Relaxed structures from a DFT study of Ni at the Σ5 (001) twist grain boundary in fcc Rh

They can include metastable forms and reference structures, such as a clean host or a free molecule. Learned potentials proposed many of the starting structures, and made any amorphous part.

A periodic cell (NiRh149, net moment 1.8 μB), relaxed in r2SCAN with the first 20 atoms held:
150
Lattice="6.0093 6.0093 0 -6.0093 6.0093 0 -1.7949 2.9904 29.013" pbc="T T T"
Rh 1.199 3.612 0.053
Rh 1.199 9.621 0.053
Rh -1.803 6.61 1.849
Rh 4.206 6.611 1.849
Rh 0.623 1.818 2.097
Rh -0.586 4.186 2.097
Rh -4.228 5.393 2.096
Rh 1.781 5.392 2.096
Rh 0.623 7.827 2.097
Rh -3.02 9.035 2.098
Rh 2.989 9.035 2.098
Rh -0.586 10.195 2.097
Rh -1.814 4.178 28.816
Rh -4.18 5.386 28.814
Rh -3.021 7.82 28.818
Rh 2.988 7.82 28.818
Rh -5.389 9.029 28.817
Rh 0.62 9.029 28.817
Rh -1.814 10.187 28.816
Rh -4.18 11.394 28.814
Rh -1.205 2.395 3.916
Rh -2.399 4.825 3.918
Rh 3.609 4.825 3.918
Rh -0.012 6.016 3.916
Rh -3.593 7.21 3.918
Rh 2.415 7.21 3.918
Rh -1.205 8.405 3.917
Rh -0.011 12.024 3.917
Rh 1.204 3.608 3.957
Rh 1.204 9.618 3.956
Rh 0.601 1.801 5.832
Rh -0.607 4.214 5.831
Rh -4.201 5.423 5.836
Rh 1.806 5.423 5.837
Rh -1.8 6.616 5.833
Rh 4.207 6.616 5.831
Rh 0.602 7.812 5.831
Rh -2.995 9.018 5.832
Rh 3.014 9.018 5.832
Rh -0.606 10.225 5.832
Rh -1.196 2.408 7.735
Rh 1.196 3.615 7.738
Rh -2.403 4.809 7.736
Rh 0.002 6.019 7.732
Rh -3.596 7.226 7.735
Rh 2.407 7.23 7.737
Rh -1.191 8.425 7.732
Rh 1.201 9.63 7.741
Rh -2.409 10.823 7.734
Rh 0.003 12.028 7.731
Rh -0.594 4.228 9.64
Rh -4.207 5.422 9.638
Rh 1.805 5.424 9.635
Rh -1.804 6.617 9.631
Rh 4.211 6.619 9.63
Rh -5.395 7.824 9.637
Rh 0.609 7.822 9.64
Rh -3.009 9.031 9.635
Rh 2.999 9.029 9.639
Rh -0.598 10.239 9.639
Rh -1.189 2.417 11.512
Rh -2.413 4.83 11.546
Rh 0.014 6.024 11.549
Rh -3.601 7.222 11.546
Rh 2.404 7.207 11.547
Rh -1.217 8.432 11.51
Rh -2.411 10.833 11.548
Rh 1.23 3.633 11.557
Rh 1.2 9.644 11.554
Rh 0.022 12.037 11.559
Ni -2.962 8.997 13.326
Rh -0.618 4.215 13.354
Rh 4.242 6.647 13.362
Rh -1.795 6.658 13.364
Rh 0.586 7.845 13.366
Rh -5.384 7.885 13.382
Rh 3.028 9.006 13.354
Rh -0.654 10.197 13.367
Rh -4.214 5.417 13.598
Rh 1.833 5.395 13.589
Rh -1.202 2.385 15.41
Rh -1.222 8.398 15.383
Rh -2.42 5.964 15.644
Rh 1.227 7.167 15.644
Rh -3.642 9.59 15.577
Rh 2.378 9.607 15.648
Rh -2.415 11.965 15.639
Rh 0.014 4.808 15.651
Rh -4.789 7.158 15.652
Rh 0.016 10.808 15.656
Rh -1.811 10.168 17.447
Rh -1.8 4.17 17.464
Rh -4.207 5.383 17.505
Rh 1.805 5.375 17.49
Rh -0.604 6.6 17.46
Rh -2.993 7.796 17.454
Rh 3.019 7.788 17.461
Rh -5.414 8.986 17.456
Rh 0.587 8.982 17.465
Rh -0.607 12.605 17.467
Rh -1.198 2.381 19.377
Rh -0.007 4.784 19.375
Rh -2.396 5.99 19.378
Rh -4.809 7.197 19.378
Rh 1.201 7.191 19.375
Rh -1.202 8.389 19.377
Rh -3.602 9.584 19.375
Rh 2.406 9.581 19.376
Rh -0.012 10.791 19.375
Rh -2.397 11.996 19.375
Rh -1.807 4.187 21.274
Rh -4.207 5.388 21.277
Rh 1.804 5.388 21.28
Rh -0.593 6.59 21.28
Rh -3.003 7.786 21.276
Rh 3.007 7.785 21.275
Rh -5.408 9 21.276
Rh 0.601 8.997 21.274
Rh -1.807 10.196 21.276
Rh -0.594 12.6 21.28
Rh 0.007 4.791 23.181
Rh -2.402 5.987 23.18
Rh -4.807 7.2 23.18
Rh 1.203 7.2 23.181
Rh -7.216 8.396 23.176
Rh -1.206 8.395 23.176
Rh -3.604 9.597 23.178
Rh 2.406 9.597 23.177
Rh 0.007 10.799 23.18
Rh -2.4 11.996 23.181
Rh -1.791 4.194 25.08
Rh -4.206 5.402 25.08
Rh -0.6 6.597 25.079
Rh -3 7.791 25.079
Rh 3.009 7.791 25.079
Rh -5.414 8.997 25.081
Rh 0.596 8.997 25.081
Rh -1.791 10.203 25.081
Rh -4.206 11.412 25.081
Rh -0.6 12.606 25.079
Rh 0 4.81 26.996
Rh -2.388 6.003 26.995
Rh -4.817 7.197 26.996
Rh 1.192 7.197 26.996
Rh -7.204 8.389 26.997
Rh -1.195 8.389 26.997
Rh -3.602 9.604 26.958
Rh 2.407 9.604 26.958
Rh 0 10.82 26.996
Rh -2.388 12.012 26.995

A periodic cell (NiRh149, net moment 2.1 μB), relaxed in r2SCAN with the first 20 atoms held:
150
Lattice="6.0093 6.0093 0 -6.0093 6.0093 0 -1.7949 2.9904 29.013" pbc="T T T"
Rh 1.199 3.612 0.053
Rh 1.199 9.621 0.053
Rh -1.803 6.61 1.849
Rh 4.206 6.611 1.849
Rh 0.623 1.818 2.097
Rh -0.586 4.186 2.097
Rh -4.228 5.393 2.096
Rh 1.781 5.392 2.096
Rh 0.623 7.827 2.097
Rh -3.02 9.035 2.098
Rh 2.989 9.035 2.098
Rh -0.586 10.195 2.097
Rh -1.814 4.178 28.816
Rh -4.18 5.386 28.814
Rh -3.021 7.82 28.818
Rh 2.988 7.82 28.818
Rh -5.389 9.029 28.817
Rh 0.62 9.029 28.817
Rh -1.814 10.187 28.816
Rh -4.18 11.394 28.814
Rh -1.206 2.391 3.915
Rh -2.401 4.821 3.918
Rh 3.609 4.822 3.917
Rh -0.013 6.012 3.917
Rh -3.595 7.207 3.917
Rh 2.414 7.206 3.917
Rh -1.206 8.401 3.915
Rh -0.012 12.021 3.918
Rh 1.203 3.607 3.956
Rh 1.203 9.616 3.955
Rh 0.599 1.796 5.83
Rh -0.608 4.209 5.83
Rh -4.204 5.416 5.835
Rh 1.805 5.416 5.835
Rh -1.802 6.61 5.831
Rh 4.207 6.61 5.831
Rh 0.6 7.806 5.83
Rh -2.998 9.012 5.83
Rh 3.012 9.012 5.83
Rh -0.609 10.219 5.83
Rh -1.196 2.404 7.73
Rh 1.196 3.606 7.735
Rh -2.41 4.803 7.731
Rh 0 6.01 7.732
Rh -3.6 7.217 7.733
Rh 2.409 7.219 7.732
Rh -1.196 8.414 7.728
Rh 1.196 9.617 7.736
Rh -2.411 10.813 7.732
Rh -0.001 12.019 7.732
Rh -0.597 4.214 9.637
Rh -4.207 5.411 9.633
Rh 1.802 5.41 9.633
Rh -1.805 6.603 9.628
Rh 4.2 6.606 9.632
Rh -5.402 7.808 9.637
Rh 0.609 7.812 9.633
Rh -3.014 9.017 9.633
Rh 2.998 9.021 9.637
Rh -0.601 10.226 9.633
Rh -1.204 2.405 11.509
Rh -2.412 4.817 11.549
Rh 0.012 6.012 11.549
Rh -3.607 7.198 11.548
Rh 2.396 7.201 11.548
Rh -1.204 8.414 11.504
Rh -2.415 10.82 11.548
Rh 0.01 12.015 11.549
Rh 1.209 3.617 11.55
Rh 1.202 9.629 11.551
Rh -0.618 4.192 13.364
Rh -1.778 6.638 13.375
Rh 4.221 6.629 13.364
Rh -5.425 7.832 13.365
Rh 0.574 7.841 13.375
Rh -2.978 8.989 13.372
Rh 3.022 8.998 13.362
Rh -0.628 10.192 13.375
Rh -4.206 5.408 13.604
Rh 1.803 5.408 13.602
Rh -1.198 2.395 15.414
Ni -1.198 8.406 15.39
Rh -2.4 5.989 15.649
Rh 1.218 7.199 15.646
Rh -3.614 9.608 15.648
Rh 0.022 4.826 15.655
Rh -4.776 7.183 15.651
Rh 2.381 9.624 15.654
Rh 0.008 10.819 15.651
Rh -2.415 11.982 15.653
Rh -1.797 4.187 17.467
Rh -4.202 5.399 17.503
Rh 1.808 5.399 17.503
Rh -0.598 6.625 17.46
Rh -2.977 7.807 17.46
Rh 3.02 7.805 17.467
Rh -5.413 9.002 17.468
Rh 0.583 9 17.461
Rh -1.796 10.181 17.459
Rh -0.598 12.62 17.466
Rh -1.196 2.394 19.383
Rh -0.003 4.798 19.379
Rh -2.391 6.003 19.38
Rh -4.805 7.208 19.38
Rh 1.204 7.209 19.381
Rh -1.196 8.404 19.383
Rh -3.598 9.598 19.38
Rh 2.41 9.599 19.379
Rh -0.005 10.806 19.38
Rh -2.392 12.012 19.379
Rh -1.806 4.196 21.277
Rh -4.202 5.4 21.283
Rh 1.808 5.401 21.283
Rh -0.592 6.601 21.282
Rh -3.001 7.798 21.278
Rh 3.011 7.795 21.277
Rh -5.406 9.013 21.277
Rh 0.606 9.01 21.278
Rh -1.802 10.209 21.278
Rh -0.587 12.613 21.282
Rh 0.009 4.799 23.183
Rh -2.399 5.995 23.183
Rh -4.803 7.21 23.184
Rh 1.206 7.208 23.182
Rh -7.213 8.404 23.178
Rh -1.203 8.404 23.177
Rh -3.602 9.607 23.179
Rh 2.408 9.605 23.18
Rh 0.011 10.809 23.183
Rh -2.397 12.005 23.184
Rh -1.79 4.2 25.083
Rh -4.204 5.408 25.083
Rh -0.598 6.603 25.079
Rh -2.998 7.798 25.08
Rh 3.011 7.797 25.081
Rh -5.412 9.004 25.083
Rh 0.597 9.003 25.082
Rh -1.789 10.209 25.082
Rh -4.204 11.418 25.083
Rh -0.598 12.612 25.081
Rh 0.001 4.813 26.997
Rh -2.387 6.006 26.996
Rh -4.816 7.2 26.996
Rh 1.193 7.2 26.997
Rh -7.203 8.392 26.998
Rh -1.194 8.393 26.998
Rh -3.601 9.607 26.959
Rh 2.408 9.607 26.959
Rh 0.001 10.822 26.997
Rh -2.387 12.015 26.996

A periodic cell (NiRh149, net moment 1.7 μB), relaxed in r2SCAN with the first 20 atoms held:
150
Lattice="6.0093 6.0093 0 -6.0093 6.0093 0 -1.7949 2.9904 29.013" pbc="T T T"
Rh 1.199 3.612 0.053
Rh 1.199 9.621 0.053
Rh -1.803 6.61 1.849
Rh 4.206 6.611 1.849
Rh 0.623 1.818 2.097
Rh -0.586 4.186 2.097
Rh -4.228 5.393 2.096
Rh 1.781 5.392 2.096
Rh 0.623 7.827 2.097
Rh -3.02 9.035 2.098
Rh 2.989 9.035 2.098
Rh -0.586 10.195 2.097
Rh -1.814 4.178 28.816
Rh -4.18 5.386 28.814
Rh -3.021 7.82 28.818
Rh 2.988 7.82 28.818
Rh -5.389 9.029 28.817
Rh 0.62 9.029 28.817
Rh -1.814 10.187 28.816
Rh -4.18 11.394 28.814
Rh -1.202 2.39 3.916
Rh -2.398 4.819 3.92
Rh 3.612 4.82 3.918
Rh -0.01 6.012 3.919
Rh -3.592 7.206 3.917
Rh 2.418 7.206 3.916
Rh -1.203 8.4 3.916
Rh -0.009 12.02 3.919
Rh 1.206 3.607 3.957
Rh 1.206 9.615 3.956
Rh 0.607 1.793 5.832
Rh -0.602 4.207 5.833
Rh -4.198 5.413 5.835
Rh 1.812 5.416 5.837
Rh -1.797 6.609 5.832
Rh 4.214 6.608 5.832
Rh 0.605 7.804 5.831
Rh -2.991 9.012 5.83
Rh 3.018 9.01 5.832
Rh -0.602 10.217 5.832
Rh -1.184 2.4 7.732
Rh 1.207 3.605 7.737
Rh -2.403 4.799 7.734
Rh 0.008 6.009 7.735
Rh -3.59 7.215 7.732
Rh 2.419 7.216 7.733
Rh -1.192 8.414 7.735
Rh 1.202 9.609 7.74
Rh -2.398 10.815 7.736
Rh 0.014 12.014 7.738
Rh -0.587 4.213 9.635
Rh -4.196 5.411 9.638
Rh 1.815 5.408 9.636
Rh -1.793 6.599 9.631
Rh 4.214 6.604 9.634
Rh -5.387 7.81 9.639
Rh 0.621 7.806 9.64
Rh -2.997 9.011 9.636
Rh 3.009 9.016 9.637
Rh -0.589 10.223 9.639
Rh -1.185 2.418 11.51
Rh -2.389 4.806 11.546
Rh 2.415 7.197 11.549
Rh -1.191 8.401 11.511
Rh 1.223 9.629 11.549
Rh -2.406 10.82 11.547
Rh 1.215 3.617 11.55
Rh 0.026 5.985 11.555
Rh -3.591 7.189 11.559
Rh 0.027 12.024 11.552
Ni -0.619 4.168 13.329
Rh -1.735 6.589 13.381
Rh 4.233 6.627 13.365
Rh 0.608 7.834 13.355
Rh -5.43 7.869 13.367
Rh -2.97 8.979 13.359
Rh 3.053 9.007 13.362
Rh -0.61 10.197 13.356
Rh -4.197 5.416 13.598
Rh 1.789 5.38 13.59
Rh -1.204 2.42 15.384
Rh -1.208 8.408 15.409
Rh -0.012 4.834 15.582
Rh 1.217 7.19 15.645
Rh -3.646 9.622 15.638
Rh 2.37 9.627 15.643
Rh -2.432 11.989 15.648
Rh -2.441 5.986 15.654
Rh -4.803 7.19 15.651
Rh 0.004 10.836 15.651
Rh -5.441 9.015 17.45
Rh -1.808 4.189 17.454
Rh -4.219 5.403 17.505
Rh 1.782 5.4 17.49
Rh -0.614 6.612 17.454
Rh -3.006 7.813 17.467
Rh 3.006 7.811 17.461
Rh 0.579 9.004 17.465
Rh -1.815 10.196 17.461
Rh -0.618 12.63 17.464
Rh -1.211 2.401 19.376
Rh -0.019 4.8 19.375
Rh -2.404 6.006 19.377
Rh -4.821 7.216 19.376
Rh 1.19 7.211 19.376
Rh -1.21 8.405 19.376
Rh -3.615 9.603 19.376
Rh 2.396 9.602 19.378
Rh -0.022 10.81 19.376
Rh -2.41 12.015 19.373
Rh -1.815 4.202 21.276
Rh -4.215 5.405 21.277
Rh 1.795 5.403 21.28
Rh -0.601 6.605 21.281
Rh -3.011 7.8 21.276
Rh 2.998 7.8 21.276
Rh -5.417 9.013 21.276
Rh 0.593 9.014 21.274
Rh -1.816 10.21 21.275
Rh -0.605 12.614 21.279
Rh 0 4.801 23.181
Rh -2.408 5.998 23.181
Rh -4.813 7.211 23.181
Rh 1.197 7.212 23.181
Rh -7.223 8.406 23.176
Rh -1.212 8.407 23.176
Rh -3.61 9.608 23.178
Rh 2.399 9.609 23.177
Rh 0.001 10.811 23.18
Rh -2.408 12.007 23.181
Rh -1.796 4.201 25.08
Rh -4.211 5.41 25.08
Rh -0.604 6.604 25.078
Rh -3.005 7.799 25.079
Rh 3.005 7.799 25.079
Rh -5.419 9.005 25.081
Rh 0.591 9.005 25.081
Rh -1.796 10.21 25.081
Rh -4.211 11.419 25.081
Rh -0.604 12.613 25.078
Rh -0.002 4.814 26.996
Rh -2.39 6.007 26.995
Rh -4.819 7.2 26.996
Rh 1.19 7.2 26.996
Rh -7.207 8.393 26.997
Rh -1.197 8.393 26.997
Rh -3.604 9.608 26.958
Rh 2.405 9.608 26.958
Rh -0.002 10.823 26.997
Rh -2.39 12.016 26.995

A periodic cell (NiRh149, net moment 1.8 μB), relaxed in r2SCAN with the first 20 atoms held:
150
Lattice="6.0093 6.0093 0 -6.0093 6.0093 0 -1.7949 2.9904 29.013" pbc="T T T"
Rh 1.199 3.612 0.053
Rh 1.199 9.621 0.053
Rh -1.803 6.61 1.849
Rh 4.206 6.611 1.849
Rh 0.623 1.818 2.097
Rh -0.586 4.186 2.097
Rh -4.228 5.393 2.096
Rh 1.781 5.392 2.096
Rh 0.623 7.827 2.097
Rh -3.02 9.035 2.098
Rh 2.989 9.035 2.098
Rh -0.586 10.195 2.097
Rh -1.814 4.178 28.816
Rh -4.18 5.386 28.814
Rh -3.021 7.82 28.818
Rh 2.988 7.82 28.818
Rh -5.389 9.029 28.817
Rh 0.62 9.029 28.817
Rh -1.814 10.187 28.816
Rh -4.18 11.394 28.814
Rh -1.207 2.387 3.917
Rh -2.402 4.818 3.917
Rh 3.608 4.819 3.917
Rh -0.013 6.009 3.918
Rh -3.596 7.205 3.919
Rh 2.413 7.204 3.918
Rh -1.207 8.397 3.915
Rh -0.012 12.018 3.919
Rh 1.201 3.604 3.957
Rh 1.202 9.612 3.956
Rh 0.598 1.789 5.833
Rh -0.611 4.203 5.832
Rh -4.205 5.41 5.837
Rh 1.802 5.41 5.836
Rh -1.804 6.605 5.831
Rh 4.204 6.603 5.833
Rh 0.598 7.799 5.832
Rh -2.999 9.006 5.832
Rh 3.01 9.005 5.831
Rh -0.609 10.212 5.83
Rh -1.2 2.393 7.732
Rh 1.192 3.599 7.737
Rh -2.412 4.794 7.732
Rh -0.008 6.004 7.737
Rh -3.601 7.209 7.735
Rh 2.404 7.204 7.738
Rh -1.196 8.41 7.735
Rh 1.198 9.604 7.74
Rh -2.413 10.803 7.73
Rh -0.002 12.008 7.734
Rh -0.602 4.203 9.636
Rh -4.21 5.397 9.636
Rh 1.802 5.399 9.638
Rh -1.812 6.591 9.635
Rh 4.202 6.59 9.633
Rh -5.404 7.798 9.635
Rh 0.606 7.8 9.639
Rh -3.019 9.005 9.637
Rh 2.996 9.007 9.64
Rh -0.607 10.209 9.635
Rh -1.19 2.386 11.51
Rh 1.197 3.596 11.549
Rh -2.416 4.798 11.549
Rh 0.011 5.992 11.546
Rh -1.217 8.401 11.511
Rh 1.202 9.621 11.549
Rh 0.008 12.008 11.549
Rh -3.634 7.185 11.554
Rh 2.405 7.184 11.551
Rh -2.425 10.804 11.559
Ni -5.45 7.832 13.329
Rh -0.611 4.163 13.364
Rh -1.788 6.606 13.354
Rh 4.257 6.633 13.366
Rh 0.579 7.824 13.356
Rh -3.028 8.945 13.379
Rh 3.02 8.985 13.363
Rh -0.639 10.183 13.362
Rh -4.235 5.42 13.588
Rh 1.81 5.399 13.598
Rh -1.173 2.402 15.382
Rh -1.193 8.416 15.41
Rh 0.027 4.834 15.646
Rh -2.408 5.99 15.649
Rh -4.763 7.218 15.574
Rh 1.237 7.201 15.645
Rh 2.388 9.641 15.647
Rh 0.022 10.852 15.642
Rh -3.615 9.649 15.655
Rh -2.409 12.009 15.655
Rh -0.583 12.65 17.447
Rh -1.79 4.199 17.461
Rh -4.199 5.425 17.49
Rh 1.813 5.416 17.506
Rh -0.594 6.629 17.464
Rh -2.988 7.822 17.456
Rh 3.029 7.826 17.464
Rh -5.41 9.013 17.455
Rh 0.597 9.02 17.462
Rh -1.788 10.212 17.467
Rh -1.19 2.41 19.377
Rh 0 4.811 19.378
Rh -2.388 6.017 19.375
Rh -4.801 7.224 19.377
Rh 1.209 7.227 19.377
Rh -1.194 8.418 19.377
Rh -3.595 9.611 19.377
Rh 2.414 9.617 19.373
Rh 0.001 10.823 19.375
Rh -2.383 12.029 19.375
Rh -1.801 4.211 21.276
Rh -4.199 5.413 21.28
Rh 1.813 5.413 21.277
Rh -0.586 6.613 21.279
Rh -2.996 7.809 21.276
Rh 3.013 7.812 21.274
Rh -5.401 9.022 21.276
Rh 0.608 9.024 21.275
Rh -1.8 10.22 21.276
Rh -0.587 12.624 21.281
Rh 0.013 4.808 23.18
Rh -2.395 6.004 23.181
Rh -4.801 7.219 23.181
Rh 1.208 7.219 23.18
Rh -7.21 8.414 23.176
Rh -1.201 8.413 23.176
Rh -3.598 9.615 23.177
Rh 2.41 9.616 23.178
Rh 0.012 10.817 23.18
Rh -2.396 12.015 23.181
Rh -1.788 4.206 25.081
Rh -4.203 5.415 25.081
Rh -0.596 6.609 25.078
Rh -2.996 7.804 25.079
Rh 3.013 7.804 25.079
Rh -5.41 9.01 25.081
Rh 0.599 9.01 25.081
Rh -1.788 10.216 25.081
Rh -4.202 11.424 25.081
Rh -0.596 12.619 25.078
Rh 0.002 4.817 26.996
Rh -2.386 6.009 26.995
Rh -4.815 7.203 26.996
Rh 1.194 7.203 26.995
Rh -7.203 8.396 26.997
Rh -1.193 8.396 26.996
Rh -3.6 9.61 26.958
Rh 2.409 9.61 26.958
Rh 0.002 10.826 26.997
Rh -2.386 12.019 26.995

A periodic cell (NiRh149, net moment 1.8 μB), relaxed in r2SCAN with the first 20 atoms held:
150
Lattice="6.0093 6.0093 0 -6.0093 6.0093 0 -1.7949 2.9904 29.013" pbc="T T T"
Rh 1.199 3.612 0.053
Rh 1.199 9.621 0.053
Rh -1.803 6.61 1.849
Rh 4.206 6.611 1.849
Rh 0.623 1.818 2.097
Rh -0.586 4.186 2.097
Rh -4.228 5.393 2.096
Rh 1.781 5.392 2.096
Rh 0.623 7.827 2.097
Rh -3.02 9.035 2.098
Rh 2.989 9.035 2.098
Rh -0.586 10.195 2.097
Rh -1.814 4.178 28.816
Rh -4.18 5.386 28.814
Rh -3.021 7.82 28.818
Rh 2.988 7.82 28.818
Rh -5.389 9.029 28.817
Rh 0.62 9.029 28.817
Rh -1.814 10.187 28.816
Rh -4.18 11.394 28.814
Rh -1.203 2.392 3.916
Rh -2.397 4.822 3.918
Rh 3.612 4.823 3.918
Rh -0.009 6.013 3.919
Rh -3.592 7.207 3.918
Rh 2.417 7.208 3.918
Rh -1.203 8.402 3.916
Rh -0.009 12.022 3.919
Rh 1.206 3.607 3.956
Rh 1.206 9.617 3.956
Rh 0.606 1.797 5.833
Rh -0.602 4.211 5.832
Rh -4.199 5.418 5.837
Rh 1.812 5.418 5.837
Rh -1.797 6.611 5.832
Rh 4.213 6.612 5.833
Rh 0.606 7.807 5.831
Rh -2.991 9.014 5.831
Rh 3.018 9.014 5.831
Rh -0.603 10.22 5.831
Rh -1.186 2.409 7.732
Rh 1.207 3.609 7.739
Rh -2.402 4.806 7.734
Rh 0.009 6.012 7.734
Rh -3.59 7.22 7.735
Rh 2.419 7.221 7.735
Rh -1.186 8.416 7.73
Rh 1.204 9.619 7.737
Rh -2.401 10.814 7.734
Rh 0.008 12.023 7.736
Rh -0.587 4.222 9.638
Rh -4.196 5.411 9.638
Rh 1.814 5.417 9.638
Rh -1.793 6.609 9.632
Rh 4.215 6.608 9.63
Rh -5.387 7.815 9.637
Rh 0.619 7.814 9.638
Rh -2.997 9.021 9.64
Rh 3.007 9.021 9.636
Rh -0.589 10.227 9.638
Rh -1.19 2.409 11.506
Rh 1.221 3.626 11.549
Rh -2.398 4.82 11.543
Rh -3.593 7.201 11.549
Rh -1.182 8.416 11.521
Rh -2.402 10.828 11.55
Rh 0.023 12.022 11.547
Rh 0.035 6.024 11.563
Rh 2.409 7.204 11.556
Rh 1.217 9.627 11.558
Rh -0.604 4.197 13.359
Rh -1.764 6.629 13.373
Rh 4.237 6.633 13.368
Rh -5.412 7.843 13.365
Rh 0.614 7.852 13.434
Rh -2.972 8.996 13.363
Rh 3.046 9.002 13.356
Rh -0.614 10.208 13.364
Rh -4.198 5.412 13.601
Rh 1.806 5.433 13.628
Rh -1.209 2.401 15.412
Rh -1.188 8.375 15.422
Rh 0.023 4.85 15.649
Rh -3.635 9.619 15.648
Rh 2.334 9.581 15.632
Rh -2.446 11.997 15.647
Rh -2.435 5.96 15.65
Rh -4.796 7.179 15.654
Ni 1.222 7.159 15.68
Rh -0.004 10.824 15.66
Rh -1.817 4.172 17.452
Rh -4.218 5.384 17.5
Rh 1.787 5.412 17.501
Rh -0.613 6.611 17.462
Rh -2.998 7.802 17.463
Rh 2.996 7.796 17.464
Rh -5.433 9.005 17.461
Rh 0.576 8.974 17.457
Rh -1.814 10.19 17.462
Rh -0.619 12.621 17.464
Rh -1.21 2.393 19.377
Rh -0.021 4.794 19.374
Rh -2.409 5.995 19.377
Rh -4.819 7.206 19.376
Rh 1.188 7.205 19.38
Rh -1.212 8.4 19.38
Rh -3.613 9.597 19.374
Rh 2.395 9.591 19.376
Rh -0.02 10.799 19.373
Rh -2.406 12.009 19.377
Rh -1.815 4.194 21.279
Rh -4.208 5.399 21.275
Rh 1.793 5.395 21.278
Rh -0.604 6.599 21.28
Rh -3.015 7.799 21.273
Rh 2.999 7.793 21.276
Rh -5.422 9.004 21.272
Rh 0.594 9.009 21.275
Rh -1.815 10.205 21.278
Rh -0.599 12.603 21.278
Rh 0 4.795 23.18
Rh -2.407 5.994 23.182
Rh -4.812 7.206 23.18
Rh 1.197 7.206 23.18
Rh -7.222 8.4 23.177
Rh -1.213 8.402 23.176
Rh -3.611 9.603 23.178
Rh 2.399 9.604 23.178
Rh 0.002 10.806 23.181
Rh -2.407 12.001 23.18
Rh -1.795 4.198 25.082
Rh -4.211 5.407 25.081
Rh -0.604 6.602 25.078
Rh -3.005 7.795 25.079
Rh 3.005 7.795 25.078
Rh -5.418 9.001 25.081
Rh 0.592 9.002 25.08
Rh -1.796 10.207 25.082
Rh -4.211 11.416 25.079
Rh -0.604 12.61 25.079
Rh -0.002 4.813 26.997
Rh -2.39 6.005 26.994
Rh -4.82 7.199 26.997
Rh 1.19 7.199 26.996
Rh -7.207 8.392 26.997
Rh -1.197 8.391 26.997
Rh -3.604 9.606 26.957
Rh 2.405 9.606 26.958
Rh -0.002 10.822 26.996
Rh -2.391 12.015 26.995
